Relaxed crystal structures

Hg2ZnGeTe4 (I-42m), relaxed in r2SCAN+rVV10:
{"group": "I-42m", "cell": {"a": 6.539, "c": 12.623}, "sites": [["Ge", "2a", 0, 0, 0], ["Hg", "4d", 0, 0.5, 0.25], ["Zn", "2b", 0, 0, 0.5], ["Te", "8i", 0.2337, 0.2337, 0.3796]]}

WZn3As4 (I-42m), relaxed in r2SCAN+rVV10:
{"group": "I-42m", "cell": {"a": 5.67, "c": 11.161}, "sites": [["Zn", "2a", 0, 0, 0], ["Zn", "4d", 0, 0.5, 0.25], ["W", "2b", 0, 0, 0.5], ["As", "8i", 0.243, 0.243, 0.3767]]}

CdZnSi2As4 (I-42m), relaxed in HSEsol:
{"group": "I-42m", "cell": {"a": 5.52, "c": 11.654}, "sites": [["Cd", "2a", 0, 0, 0], ["Si", "4d", 0, 0.5, 0.25], ["Zn", "2b", 0, 0, 0.5], ["As", "8i", 0.2385, 0.2385, 0.3671]]}

MgZnSn2Sb4 (I-42m), relaxed in r2SCAN+rVV10:
{"group": "I-42m", "cell": {"a": 6.416, "c": 12.694}, "sites": [["Mg", "2a", 0, 0, 0], ["Sn", "4d", 0, 0.5, 0.25], ["Zn", "2b", 0, 0, 0.5], ["Sb", "8i", 0.24, 0.24, 0.3846]]}
